Relaxed structures: P212121 BeO2H2(001) on P4/nmm AgLaOS(001)

4 cells of BeO2H2(001) on 5 of AgLaOS(001), with [010] along [120]; the film is strained by +2.2% and −0.7% in the plane and −0.5% along its normal. The learned potential PET-MAD placed the film on the substrate, for up to three pairs of terminations. DFT then relaxed up to 6 Å on each side of the interface, with the rest of the substrate held and the rest of the film rigid, and the same atoms of each slab alone.

The interface (20 Ag, 40 Be, 80 H, 20 La, 100 O and 20 S atoms), relaxed in r2SCAN+rVV10:
280
Lattice="4.0521 8.1043 0 -8.1043 4.0521 0 0 0 50.4" pbc="T T F"
Ag -4.05 4.048 7.229
Ag 0.002 4.048 7.229
Ag -4.05 8.1 7.229
Ag 0.002 8.1 7.229
Ag -4.05 12.152 7.229
S -0.01 2.021 8.432
S -4.062 6.073 8.432
S -0.01 6.073 8.432
S -4.062 10.125 8.432
S -0.01 10.125 8.432
La -6.08 4.052 10.081
La -2.028 4.052 10.081
La 2.024 4.052 10.081
La -2.028 8.104 10.081
La 2.024 8.104 10.081
O -2.027 2.026 11.297
O -4.053 4.051 11.271
O -0.001 4.051 11.271
O -6.079 6.078 11.297
O -2.027 6.078 11.297
O 2.025 6.078 11.297
O -4.053 8.103 11.271
O -0.001 8.103 11.271
O 4.051 8.103 11.271
O -2.027 10.13 11.297
La -4.052 2.026 12.527
La 0 2.026 12.527
La -4.052 6.078 12.527
La 0 6.078 12.527
La -4.052 10.13 12.527
S -6.078 4.052 14.062
S -2.026 4.052 14.062
S 2.026 4.052 14.062
S -2.026 8.104 14.062
S 2.026 8.104 14.062
Ag 0 0 15.8
Ag -2.026 2.026 15.8
Ag -4.052 4.052 15.8
Ag 0 4.052 15.8
Ag -6.078 6.078 15.8
Ag -2.026 6.078 15.8
Ag 2.026 6.078 15.8
Ag -4.052 8.104 15.8
Ag 0 8.104 15.8
Ag -2.026 10.13 15.8
S -4.052 2.026 17.538
S 0 2.026 17.538
S -4.052 6.078 17.538
S 0 6.078 17.538
S -4.052 10.13 17.538
La -6.078 4.052 19.074
La -2.026 4.052 19.074
La 2.026 4.052 19.074
La -2.026 8.104 19.074
La 2.026 8.104 19.074
O -2.021 2.024 20.319
O -0.005 4.045 20.275
O -4.051 4.052 20.291
O -6.08 6.071 20.332
O -2.034 6.08 20.296
O 2.035 6.082 20.33
O -4.047 8.104 20.301
O 0.006 8.105 20.285
O 4.045 8.099 20.337
O -2.031 10.128 20.306
La -4.05 2.024 21.517
La -0.02 6.065 21.5
La -4.035 10.106 21.543
La -0.011 2.039 21.559
La -4.041 6.067 21.567
S 2.014 4.027 23.118
S -6.006 3.968 23.181
S -1.982 4.079 23.161
S -2.037 8.021 23.162
S 1.953 8.309 23.372
Ag 1.793 6.106 24.22
Ag -6.135 6.038 24.329
Ag -1.802 10.048 24.385
Ag -1.484 5.964 24.533
Ag -2.691 2.081 24.67
H -0.965 8.192 25.64
H -3.044 4.361 25.69
O -3.224 3.619 26.294
H 3.194 6.739 26.317
O -1.12 7.536 26.344
H 1.056 2.803 26.494
O -7.175 5.893 26.498
O -5.123 9.861 26.476
Be -4.537 3.587 27.068
Be -2.45 7.584 27.103
Be -0.421 1.602 27.153
H -1.861 3.256 27.203
H -5.949 5.269 27.244
Be 1.663 5.659 27.212
H 0.179 7.242 27.208
H -3.882 9.259 27.17
H -0.282 9.625 27.448
O -2.938 6.235 27.638
O -0.943 10.317 27.567
O 1.212 4.27 27.703
H -2.229 5.58 27.686
O 3.229 8.325 27.679
O -3.152 8.822 27.716
O -1.152 2.844 27.76
O -5.222 4.797 27.758
O 0.903 6.878 27.794
H -4.111 11.82 27.932
H -6.13 7.773 27.989
Be -2.148 9.797 28.531
Be -0.097 3.784 28.579
Be -4.178 5.747 28.558
Be 1.941 7.844 28.579
H -2.388 1.852 28.895
H -6.379 3.798 28.91
H -0.333 5.891 28.922
H -4.343 7.848 28.925
O -0.845 5.09 29.123
O -4.931 7.089 29.087
O 1.196 9.143 29.137
O -2.9 11.133 29.078
O -1.466 8.93 29.738
O 0.551 2.854 29.762
O -3.504 4.874 29.765
O 2.589 6.913 29.766
H 0.285 1.929 29.921
H -3.755 3.946 29.942
H 2.319 5.989 29.922
H -1.719 8.005 29.916
Be -1.973 5.121 30.295
Be -6.031 7.141 30.309
Be 0.061 9.175 30.284
Be -3.997 11.193 30.302
H -0.833 3.38 30.924
H -4.885 5.406 30.924
H 1.193 7.432 30.924
H -2.859 9.458 30.924
O 0.121 0.474 31.033
O -3.932 2.5 31.033
O 2.147 4.526 31.033
O -1.905 6.552 31.033
O -1.586 3.873 31.31
O -5.638 5.899 31.31
O 0.441 7.925 31.31
O -3.612 9.951 31.31
H -0.716 0.813 31.416
H -4.768 2.839 31.416
H 1.311 4.865 31.416
H -2.742 6.891 31.416
Be -2.697 2.95 32.028
Be -6.749 4.976 32.028
Be -0.671 7.002 32.028
Be -4.723 9.028 32.028
H -0.567 4.898 32.392
H -4.619 6.923 32.392
H 1.459 8.95 32.392
H -2.593 10.976 32.392
O -1.968 1.583 32.548
O -6.02 3.609 32.548
O 0.059 5.636 32.548
O -3.994 7.662 32.548
O 0.662 1.783 33.234
O -3.39 3.809 33.234
O 2.688 5.835 33.234
O -1.364 7.861 33.234
H 0.929 2.711 33.389
H -3.123 4.737 33.389
H 2.955 6.763 33.389
H -1.097 8.789 33.389
Be -0.869 1.55 33.759
Be -4.921 3.576 33.759
Be 1.157 5.602 33.759
Be -2.895 7.628 33.759
H -2.003 3.294 34.373
H -6.055 5.32 34.373
H 0.023 7.346 34.373
H -4.029 9.372 34.373
O 1.091 4.163 34.486
O -2.961 6.189 34.486
O 3.117 8.215 34.486
O -0.935 10.241 34.486
O -1.251 2.8 34.759
O -5.303 4.826 34.759
O 0.775 6.852 34.759
O -3.277 8.878 34.759
H -2.125 5.848 34.867
H -6.177 7.874 34.867
H -0.099 9.9 34.867
H -4.151 11.927 34.867
Be -0.142 3.721 35.484
Be -4.194 5.747 35.484
Be 1.884 7.773 35.484
Be -2.168 9.799 35.484
H -2.28 1.768 35.856
H -6.332 3.794 35.856
H -0.254 5.82 35.856
H -4.306 7.846 35.856
O -0.879 5.082 36.011
O -4.931 7.108 36.011
O 1.147 9.134 36.011
O -2.905 11.16 36.011
O 0.556 2.86 36.686
O -3.496 4.886 36.686
O 2.582 6.912 36.686
O -1.47 8.938 36.686
H 0.287 1.933 36.843
H -3.765 3.959 36.843
H 2.313 5.985 36.843
H -1.739 8.011 36.843
Be -1.97 5.116 37.227
Be -6.022 7.142 37.227
Be 0.056 9.168 37.227
Be -3.996 11.194 37.227
H -0.833 3.38 37.85
H -4.885 5.406 37.85
H 1.193 7.432 37.85
H -2.859 9.458 37.85
O 0.121 0.474 37.959
O -3.932 2.5 37.959
O 2.147 4.526 37.959
O -1.905 6.552 37.959
O -1.586 3.873 38.235
O -5.638 5.899 38.235
O 0.441 7.925 38.235
O -3.612 9.951 38.235
H -0.716 0.813 38.342
H -4.768 2.839 38.342
H 1.311 4.865 38.342
H -2.742 6.891 38.342
Be -2.7 2.948 38.959
Be -6.752 4.974 38.959
Be -0.674 7 38.959
Be -4.726 9.026 38.959
H -0.52 4.884 39.332
H -4.572 6.91 39.332
H 1.506 8.936 39.332
H -2.546 10.962 39.332
O -1.957 1.592 39.486
O -6.009 3.618 39.486
O 0.069 5.644 39.486
O -3.983 7.67 39.486
O 0.658 1.781 40.163
O -3.395 3.807 40.163
O 2.684 5.833 40.163
O -1.369 7.859 40.163
H 0.948 2.693 40.329
H -3.104 4.719 40.329
H 2.974 6.745 40.329
H -1.078 8.771 40.329
Be -0.856 1.601 40.702
Be -4.908 3.627 40.702
Be 1.17 5.653 40.702
Be -2.882 7.679 40.702
H -2.154 3.149 41.41
H -6.206 5.175 41.41
H -0.128 7.201 41.41
H -4.18 9.227 41.41
O 1.021 4.254 41.504
O -3.031 6.28 41.504
O 3.047 8.306 41.504
O -1.005 10.332 41.504
O -1.228 2.914 41.592
O -5.28 4.94 41.592
O 0.798 6.966 41.592
O -3.254 8.992 41.592
H 1.789 3.899 42.054
Be -0.413 4.124 42.082
H -2.264 5.925 42.054
Be -4.465 6.15 42.082
H 3.815 7.952 42.054
Be 1.613 8.176 42.082
H -0.238 9.978 42.054
Be -2.439 10.202 42.082
O -1.132 5.201 42.856
O -5.184 7.227 42.856
O 0.894 9.253 42.856
O -3.158 11.28 42.856
H -2.581 1.849 43.168
H -6.633 3.876 43.168
H -0.555 5.902 43.168
H -4.607 7.928 43.168

The strained slab of P212121 BeO2H2(001) alone (40 Be, 80 H and 80 O atoms), relaxed in r2SCAN+rVV10:
200
Lattice="4.0521 8.1043 0 -8.1043 4.0521 0 0 0 30.24" pbc="T T F"
H 1.087 2.482 6.559
H -2.966 4.508 6.558
H 3.113 6.534 6.559
H -0.94 8.557 6.555
O -3.165 3.628 6.888
O -7.217 5.654 6.887
O -1.139 7.678 6.886
O -5.191 9.706 6.889
Be -0.404 1.531 7.669
H -1.898 3.157 7.694
Be -4.457 3.557 7.67
H -5.951 5.184 7.696
Be 1.622 5.583 7.671
H 0.128 7.21 7.697
Be -2.43 7.608 7.669
H -3.924 9.235 7.695
O 1.147 4.208 8.165
O -2.905 6.233 8.163
O 3.173 8.26 8.163
O -0.88 10.287 8.164
O -1.156 2.76 8.251
O -5.209 4.786 8.252
H -2.163 5.631 8.349
O 0.87 6.812 8.252
O -3.182 8.837 8.251
H -0.137 9.685 8.349
H -4.189 11.711 8.349
H -6.215 7.659 8.352
Be -0.128 3.718 9.056
Be -4.18 5.745 9.056
Be 1.899 7.771 9.056
Be -2.154 9.797 9.055
H -2.361 1.769 9.416
H -6.413 3.795 9.416
H -0.335 5.821 9.416
H -4.388 7.846 9.416
O -0.886 5.04 9.595
O -4.94 7.065 9.595
O 1.139 9.092 9.595
O -2.913 11.118 9.595
O 0.532 2.821 10.264
O -3.52 4.848 10.263
O 2.558 6.874 10.263
O -1.494 8.901 10.263
H 0.274 1.895 10.431
H -3.777 3.922 10.431
H 2.301 5.948 10.431
H -1.751 7.975 10.431
Be -1.993 5.083 10.797
Be -6.046 7.109 10.798
Be 0.032 9.135 10.798
Be -4.02 11.161 10.797
H -0.85 3.346 11.423
H -4.903 5.372 11.423
H 1.176 7.398 11.423
H -2.877 9.424 11.423
O 0.104 0.44 11.532
O -3.949 2.466 11.532
O 2.13 4.492 11.532
O -1.923 6.518 11.532
O -1.603 3.839 11.808
O -5.655 5.865 11.808
O 0.423 7.891 11.808
O -3.629 9.917 11.808
H -0.733 0.779 11.915
H -4.785 2.805 11.915
H 1.293 4.831 11.915
H -2.759 6.857 11.915
Be -2.714 2.916 12.526
Be -6.766 4.942 12.526
Be -0.688 6.968 12.526
Be -4.74 8.994 12.526
H -0.584 4.863 12.891
H -4.636 6.889 12.891
H 1.442 8.915 12.891
H -2.61 10.941 12.891
O -1.985 1.549 13.047
O -6.037 3.575 13.047
O 0.041 5.601 13.047
O -4.011 7.627 13.047
O 0.645 1.749 13.733
O -3.407 3.775 13.733
O 2.671 5.801 13.733
O -1.381 7.827 13.733
H 0.912 2.677 13.888
H -3.14 4.703 13.888
H 2.938 6.729 13.888
H -1.114 8.755 13.888
Be -0.886 1.515 14.258
Be -4.939 3.542 14.258
Be 1.14 5.568 14.258
Be -2.912 7.594 14.258
H -2.02 3.259 14.872
H -6.072 5.285 14.872
H 0.006 7.311 14.872
H -4.046 9.338 14.872
O 1.074 4.128 14.985
O -2.978 6.154 14.985
O 3.1 8.181 14.985
O -0.952 10.207 14.985
O -1.268 2.765 15.258
O -5.32 4.791 15.258
O 0.758 6.817 15.258
O -3.294 8.844 15.258
H -2.142 5.814 15.366
H -6.194 7.84 15.366
H -0.116 9.866 15.366
H -4.168 11.892 15.366
Be -0.159 3.687 15.982
Be -4.212 5.713 15.982
Be 1.867 7.739 15.982
Be -2.185 9.765 15.982
H -2.297 1.734 16.355
H -6.349 3.76 16.355
H -0.271 5.786 16.355
H -4.323 7.812 16.355
O -0.896 5.047 16.51
O -4.948 7.073 16.51
O 1.13 9.099 16.51
O -2.922 11.125 16.51
O 0.539 2.826 17.185
O -3.513 4.852 17.185
O 2.565 6.878 17.185
O -1.487 8.904 17.185
H 0.27 1.898 17.341
H -3.782 3.924 17.341
H 2.296 5.95 17.341
H -1.756 7.976 17.341
Be -1.987 5.081 17.726
Be -6.039 7.107 17.726
Be 0.039 9.133 17.726
Be -4.013 11.16 17.726
H -0.85 3.346 18.348
H -4.903 5.372 18.348
H 1.176 7.398 18.348
H -2.877 9.424 18.348
O 0.104 0.44 18.458
O -3.949 2.466 18.458
O 2.13 4.492 18.458
O -1.923 6.518 18.458
O -1.603 3.839 18.734
O -5.655 5.865 18.734
O 0.423 7.891 18.734
O -3.629 9.917 18.734
H -0.733 0.779 18.84
H -4.785 2.805 18.84
H 1.293 4.831 18.84
H -2.759 6.857 18.84
Be -2.717 2.913 19.457
Be -6.769 4.94 19.457
Be -0.691 6.966 19.457
Be -4.743 8.992 19.457
H -0.537 4.85 19.831
H -4.589 6.876 19.831
H 1.489 8.902 19.831
H -2.563 10.928 19.831
O -1.974 1.558 19.985
O -6.026 3.584 19.985
O 0.052 5.61 19.985
O -4 7.636 19.985
O 0.641 1.746 20.662
O -3.412 3.773 20.662
O 2.667 5.799 20.662
O -1.386 7.825 20.662
H 0.931 2.659 20.828
H -3.121 4.685 20.828
H 2.957 6.711 20.828
H -1.095 8.737 20.828
Be -0.873 1.567 21.201
Be -4.925 3.593 21.201
Be 1.153 5.619 21.201
Be -2.899 7.645 21.201
H -2.171 3.115 21.908
H -6.223 5.141 21.908
H -0.145 7.167 21.908
H -4.197 9.193 21.908
O 1.004 4.22 22.003
O -3.048 6.246 22.003
O 3.03 8.272 22.003
O -1.022 10.298 22.003
O -1.245 2.879 22.091
O -5.297 4.905 22.091
O 0.781 6.931 22.091
O -3.271 8.957 22.091
H 1.772 3.865 22.553
Be -0.431 4.089 22.581
H -2.281 5.891 22.553
Be -4.483 6.115 22.581
H 3.797 7.917 22.553
Be 1.596 8.141 22.581
H -0.255 9.943 22.553
Be -2.457 10.167 22.581
O -1.149 5.167 23.355
O -5.201 7.193 23.355
O 0.877 9.219 23.355
O -3.175 11.245 23.355
H -2.598 1.815 23.667
H -6.651 3.841 23.667
H -0.572 5.867 23.667
H -4.624 7.893 23.667

The interface (20 Ag, 40 Be, 80 H, 20 La, 100 O and 20 S atoms), relaxed in r2SCAN+rVV10:
280
Lattice="4.0521 8.1043 0 -8.1043 4.0521 0 0 0 50.4" pbc="T T F"
Ag -4.05 4.048 6.942
Ag 0.002 4.048 6.942
Ag -4.05 8.1 6.942
Ag 0.002 8.1 6.942
Ag -4.05 12.152 6.942
S -0.01 2.021 8.145
S -4.062 6.073 8.145
S -0.01 6.073 8.145
S -4.062 10.125 8.145
S -0.01 10.125 8.145
La -6.08 4.052 9.795
La -2.028 4.052 9.795
La 2.024 4.052 9.795
La -2.028 8.104 9.795
La 2.024 8.104 9.795
O -2.027 2.026 11.011
O -4.053 4.051 10.985
O -0.001 4.051 10.985
O -6.079 6.078 11.011
O -2.027 6.078 11.011
O 2.025 6.078 11.011
O -4.053 8.103 10.985
O -0.001 8.103 10.985
O 4.051 8.103 10.985
O -2.027 10.13 11.011
La -4.052 2.026 12.24
La 0 2.026 12.24
La -4.052 6.078 12.24
La 0 6.078 12.24
La -4.052 10.13 12.24
S -6.078 4.052 13.776
S -2.026 4.052 13.776
S 2.026 4.052 13.776
S -2.026 8.104 13.776
S 2.026 8.104 13.776
Ag 0 0 15.514
Ag -2.026 2.026 15.514
Ag -4.052 4.052 15.514
Ag 0 4.052 15.514
Ag -6.078 6.078 15.514
Ag -2.026 6.078 15.514
Ag 2.026 6.078 15.514
Ag -4.052 8.104 15.514
Ag 0 8.104 15.514
Ag -2.026 10.13 15.514
S -4.052 2.026 17.252
S 0 2.026 17.252
S -4.052 6.078 17.252
S 0 6.078 17.252
S -4.052 10.13 17.252
La -6.078 4.052 18.787
La -2.026 4.052 18.787
La 2.026 4.052 18.787
La -2.026 8.104 18.787
La 2.026 8.104 18.787
O 0.003 0.01 19.991
O -4.052 4.055 20.013
O -6.081 6.082 20.044
O -2.02 6.08 20.017
O 2.016 6.075 20.048
O -4.061 8.103 19.998
O -0.002 8.108 20.014
O -2.019 10.131 19.995
O -2.022 2.033 20.058
O 0.007 4.058 20.059
La -4.045 6.086 21.242
La -4.028 10.142 21.202
La -4.074 2.038 21.275
La 0.014 2.012 21.27
La -0.021 6.11 21.259
S -2.012 8.199 22.823
S -6.136 3.985 22.87
S -2.088 4.212 22.924
S 2.037 8.128 22.879
S -5.997 7.905 23.138
Ag -2.016 2.126 23.982
Ag 2.321 6.059 23.961
Ag -2.212 6.225 24.164
Ag -2.69 10.213 24.247
Ag -5.461 5.992 24.395
H -5.26 3.698 25.266
H -3.437 7.999 25.254
H 0.585 5.315 25.751
H -1.284 0.956 26.044
O -5.103 4.362 25.963
O -3.208 8.629 25.96
O -1.187 1.897 26.243
O 0.757 6.149 26.206
H -0.607 6.58 26.788
Be -1.999 8.303 26.834
H -4.547 8.659 26.846
H -2.549 2.413 26.88
Be -3.915 4.181 26.884
H -6.514 4.493 26.875
Be 0.14 2.085 26.962
Be 2.066 6.179 26.968
O -1.492 6.883 27.163
O -3.353 2.813 27.312
O -7.263 4.836 27.419
O -5.341 8.921 27.381
O 0.479 3.379 27.743
O 2.508 7.46 27.741
O -1.58 9.445 27.813
H -0.241 4.027 27.852
O -3.631 5.363 27.859
H -4.357 6.01 27.946
H 1.788 8.095 27.923
H -2.291 10.101 27.949
Be -2.248 6.091 28.348
Be 1.851 4.033 28.385
Be 3.897 8.076 28.396
Be -0.192 10.118 28.384
O -1.338 4.966 29.085
O -5.416 6.952 29.146
O 0.682 8.978 29.123
H -0.402 2.051 29.19
H -4.456 4.069 29.156
H 1.636 6.098 29.214
H -2.431 8.14 29.15
O -3.389 10.988 29.157
O -0.697 1.166 29.447
O -4.759 3.194 29.444
H -1.837 4.185 29.375
O -2.732 7.262 29.431
O 1.32 5.217 29.456
H -5.896 6.163 29.453
H 0.19 8.206 29.453
H -3.871 10.202 29.471
Be -2.153 1.229 30.161
Be -6.207 3.251 30.165
Be -0.136 5.28 30.154
Be -4.182 7.304 30.159
H -3.296 3.015 30.532
H -7.354 5.03 30.548
H -1.272 7.063 30.536
H -5.331 9.071 30.556
O -2.37 2.757 30.689
O -6.422 4.783 30.689
O -0.344 6.809 30.689
O -4.396 8.835 30.689
O -0.159 4.171 31.364
O -4.211 6.197 31.364
O 1.867 8.223 31.364
O -2.185 10.249 31.364
H 0.613 3.59 31.52
H -3.439 5.616 31.52
H 2.639 7.642 31.52
H -1.413 9.668 31.52
Be -1.517 3.439 31.905
Be -5.569 5.465 31.905
Be 0.509 7.491 31.905
Be -3.543 9.517 31.905
H -1.385 1.368 32.527
H -5.437 3.394 32.527
H 0.641 5.42 32.527
H -3.411 7.446 32.527
O -2.431 4.549 32.637
O -6.483 6.575 32.637
O -0.405 8.602 32.637
O -4.457 10.628 32.637
O -1.079 2.214 32.913
O -5.131 4.24 32.913
O 0.947 6.266 32.913
O -3.105 8.292 32.913
H -1.965 5.322 33.019
H -6.018 7.348 33.019
H 0.061 9.374 33.019
H -3.992 11.4 33.019
Be 0.363 2.143 33.631
Be -3.689 4.169 33.631
Be 2.389 6.195 33.631
Be -1.663 8.221 33.631
H -2.509 2.423 33.996
H -6.561 4.449 33.996
H -0.483 6.475 33.996
H -4.535 8.501 33.996
O -3.452 2.638 34.151
O -7.504 4.664 34.151
O -1.426 6.69 34.151
O -5.478 8.716 34.151
O 0.402 3.246 34.837
O -3.65 5.272 34.837
O 2.429 7.298 34.837
O -1.624 9.324 34.837
H -0.368 3.828 34.993
H -4.42 5.854 34.993
H 1.658 7.88 34.993
H -2.394 9.906 34.993
Be 1.768 3.978 35.362
Be -2.285 6.004 35.362
Be 3.794 8.03 35.362
Be -0.259 10.056 35.362
H -0.398 2.001 35.976
H -4.45 4.027 35.976
H 1.628 6.053 35.976
H -2.424 8.079 35.976
O -1.368 4.892 36.09
O -5.42 6.918 36.09
O 0.658 8.944 36.09
O -3.394 10.97 36.09
O -0.703 1.155 36.362
O -4.755 3.181 36.362
O 1.323 5.207 36.362
O -2.729 7.233 36.362
H -1.833 4.118 36.471
H -5.885 6.144 36.471
H 0.193 8.17 36.471
H -3.859 10.196 36.471
Be -2.143 1.227 37.087
Be -6.195 3.253 37.087
Be -0.117 5.279 37.087
Be -4.169 7.305 37.087
H -3.314 2.973 37.459
H -7.366 4.999 37.459
H -1.287 7.025 37.459
H -5.34 9.051 37.459
O -2.37 2.757 37.614
O -6.422 4.783 37.614
O -0.344 6.809 37.614
O -4.396 8.835 37.614
O -0.159 4.171 38.29
O -4.211 6.197 38.29
O 1.867 8.223 38.29
O -2.185 10.249 38.29
H 0.613 3.59 38.446
H -3.439 5.616 38.446
H 2.639 7.642 38.446
H -1.413 9.668 38.446
Be -1.508 3.436 38.823
Be -5.56 5.462 38.823
Be 0.518 7.488 38.823
Be -3.534 9.514 38.823
H -1.377 1.391 39.547
H -5.429 3.417 39.547
O -2.423 4.564 39.541
H 0.649 5.444 39.547
O -6.475 6.591 39.541
H -3.403 7.47 39.547
O -0.397 8.617 39.541
O -4.449 10.643 39.541
H -1.898 5.33 39.813
H -5.95 7.356 39.813
H 0.129 9.382 39.813
H -3.924 11.409 39.813
O -1.049 2.251 39.856
O -5.101 4.277 39.856
O 0.977 6.303 39.856
O -3.075 8.329 39.856
Be 0.375 2.239 40.606
Be -3.677 4.265 40.606
Be 2.401 6.291 40.606
Be -1.651 8.317 40.606
H -2.432 2.578 41.062
H -6.484 4.604 41.062
H -0.406 6.63 41.062
H -4.458 8.656 41.062
O -3.383 2.754 41.183
O -7.435 4.78 41.183
O -1.357 6.806 41.183
O -5.409 8.832 41.183
O 0.488 3.423 41.684
O -3.564 5.449 41.684
O 2.514 7.475 41.684
O -1.538 9.501 41.684
H -0.251 3.916 42.137
Be -2.099 5.748 42.055
H -4.303 5.942 42.137
Be -6.151 7.774 42.055
H 1.775 7.968 42.137
Be -0.073 9.8 42.055
H -2.277 9.994 42.137
Be -4.125 11.826 42.055
O -1.279 4.839 42.933
O -5.331 6.865 42.933
O 0.747 8.891 42.933
O -3.305 10.917 42.933
H -1.803 4.224 43.448
H -5.855 6.25 43.448
H 0.223 8.276 43.448
H -3.829 10.302 43.448

The strained slab of P212121 BeO2H2(001) alone (40 Be, 80 H and 80 O atoms), relaxed in r2SCAN+rVV10:
200
Lattice="4.0521 8.1043 0 -8.1043 4.0521 0 0 0 32" pbc="T T F"
H -1.341 1.519 7.022
H -5.394 3.543 7.024
H 0.684 5.569 7.022
H -3.367 7.595 7.021
O -1.162 2.299 7.551
O -5.215 4.324 7.553
O 0.864 6.349 7.551
O -3.188 8.374 7.55
H -2.528 2.555 8.347
H -6.58 4.583 8.345
H -0.502 6.608 8.346
H -4.555 8.635 8.346
Be 0.054 2.177 8.438
Be -3.999 4.202 8.439
Be 2.079 6.228 8.438
Be -1.973 8.254 8.438
O -3.362 2.847 8.81
O -7.415 4.874 8.809
O -1.337 6.899 8.81
O -5.389 8.926 8.81
O 0.451 3.4 9.317
O -3.602 5.425 9.319
O 2.478 7.451 9.318
O -1.575 9.476 9.318
H -0.263 4.053 9.446
H -4.315 6.079 9.448
H 1.765 8.104 9.447
H -2.289 10.129 9.447
Be 1.843 4.068 9.889
Be -2.21 6.095 9.888
Be 3.869 8.121 9.888
Be -0.184 10.146 9.888
O -1.348 4.966 10.643
O -5.398 6.99 10.642
O 0.68 9.018 10.642
O -3.373 11.043 10.641
H -0.384 2.085 10.694
H -4.437 4.11 10.694
H 1.642 6.136 10.696
H -2.41 8.163 10.694
O -0.699 1.206 10.95
O -4.751 3.23 10.95
H -1.835 4.186 10.96
O 1.328 5.256 10.952
H -5.884 6.21 10.957
O -2.725 7.284 10.951
H 0.193 8.238 10.959
H -3.859 10.263 10.957
Be -2.147 1.261 11.671
Be -6.2 3.287 11.671
Be -0.121 5.314 11.671
Be -4.174 7.339 11.671
H -3.293 3.037 12.058
H -7.345 5.063 12.058
H -1.267 7.09 12.058
H -5.319 9.115 12.057
O -2.361 2.791 12.198
O -6.413 4.817 12.198
O -0.335 6.844 12.198
O -4.387 8.87 12.198
O -0.15 4.206 12.873
O -4.202 6.232 12.873
O 1.876 8.258 12.873
O -2.176 10.284 12.873
H 0.622 3.625 13.03
H -3.431 5.651 13.03
H 2.648 7.677 13.03
H -1.404 9.703 13.03
Be -1.509 3.474 13.414
Be -5.561 5.5 13.414
Be 0.518 7.526 13.414
Be -3.535 9.552 13.414
H -1.376 1.403 14.037
H -5.428 3.429 14.037
H 0.65 5.455 14.037
H -3.403 7.481 14.037
O -2.422 4.584 14.146
O -6.474 6.61 14.146
O -0.396 8.636 14.146
O -4.448 10.662 14.146
O -1.07 2.249 14.422
O -5.122 4.275 14.422
O 0.956 6.301 14.422
O -3.097 8.327 14.422
H -1.957 5.357 14.528
H -6.009 7.383 14.528
H 0.07 9.409 14.528
H -3.983 11.435 14.528
Be 0.372 2.177 15.14
Be -3.68 4.203 15.14
Be 2.398 6.229 15.14
Be -1.654 8.256 15.14
H -2.5 2.457 15.505
H -6.552 4.483 15.505
H -0.474 6.509 15.505
H -4.526 8.536 15.505
O -3.443 2.672 15.661
O -7.495 4.698 15.661
O -1.417 6.724 15.661
O -5.469 8.751 15.661
O 0.411 3.28 16.346
O -3.641 5.306 16.346
O 2.438 7.333 16.346
O -1.615 9.358 16.346
H -0.359 3.863 16.502
H -4.411 5.889 16.502
H 1.667 7.915 16.502
H -2.385 9.941 16.502
Be 1.776 4.013 16.872
Be -2.276 6.039 16.872
Be 3.803 8.065 16.872
Be -0.25 10.091 16.872
H -0.389 2.036 17.485
H -4.441 4.062 17.485
H 1.637 6.088 17.485
H -2.415 8.114 17.485
O -1.359 4.927 17.599
O -5.412 6.953 17.599
O 0.667 8.979 17.599
O -3.386 11.005 17.599
O -0.694 1.189 17.872
O -4.746 3.215 17.872
O 1.332 5.242 17.872
O -2.72 7.268 17.872
H -1.824 4.153 17.98
H -5.876 6.179 17.98
H 0.202 8.205 17.98
H -3.85 10.231 17.98
Be -2.134 1.261 18.596
Be -6.186 3.287 18.596
Be -0.108 5.314 18.596
Be -4.16 7.34 18.596
H -3.305 3.007 18.969
H -7.357 5.034 18.969
H -1.279 7.06 18.969
H -5.331 9.086 18.969
O -2.361 2.791 19.123
O -6.413 4.817 19.123
O -0.335 6.844 19.123
O -4.387 8.87 19.123
O -0.15 4.206 19.799
O -4.202 6.232 19.799
O 1.876 8.258 19.799
O -2.176 10.284 19.799
H 0.622 3.625 19.955
H -3.431 5.651 19.955
H 2.648 7.677 19.955
H -1.404 9.703 19.955
Be -1.499 3.471 20.332
Be -5.551 5.497 20.332
Be 0.527 7.523 20.332
Be -3.525 9.549 20.332
H -1.368 1.426 21.056
H -5.42 3.452 21.056
O -2.414 4.599 21.05
H 0.658 5.478 21.056
O -6.466 6.625 21.05
H -3.394 7.504 21.056
O -0.388 8.651 21.05
O -4.44 10.677 21.05
H -1.889 5.365 21.323
H -5.941 7.391 21.323
H 0.137 9.417 21.323
H -3.915 11.443 21.323
O -1.04 2.286 21.365
O -5.092 4.312 21.365
O 0.986 6.338 21.365
O -3.066 8.364 21.365
Be 0.384 2.273 22.115
Be -3.668 4.299 22.115
Be 2.41 6.325 22.115
Be -1.642 8.352 22.115
H -2.423 2.613 22.571
H -6.475 4.639 22.571
H -0.397 6.665 22.571
H -4.449 8.691 22.571
O -3.374 2.789 22.692
O -7.426 4.815 22.692
O -1.348 6.841 22.692
O -5.4 8.867 22.692
O 0.497 3.457 23.193
O -3.555 5.484 23.193
O 2.523 7.51 23.193
O -1.529 9.536 23.193
H -0.242 3.951 23.647
Be -2.09 5.782 23.564
H -4.294 5.977 23.647
Be -6.142 7.808 23.564
H 1.784 8.003 23.647
Be -0.064 9.834 23.564
H -2.268 10.029 23.647
Be -4.116 11.86 23.564
O -1.27 4.874 24.442
O -5.322 6.9 24.442
O 0.756 8.926 24.442
O -3.296 10.952 24.442
H -1.794 4.259 24.957
H -5.846 6.285 24.957
H 0.232 8.311 24.957
H -3.82 10.337 24.957
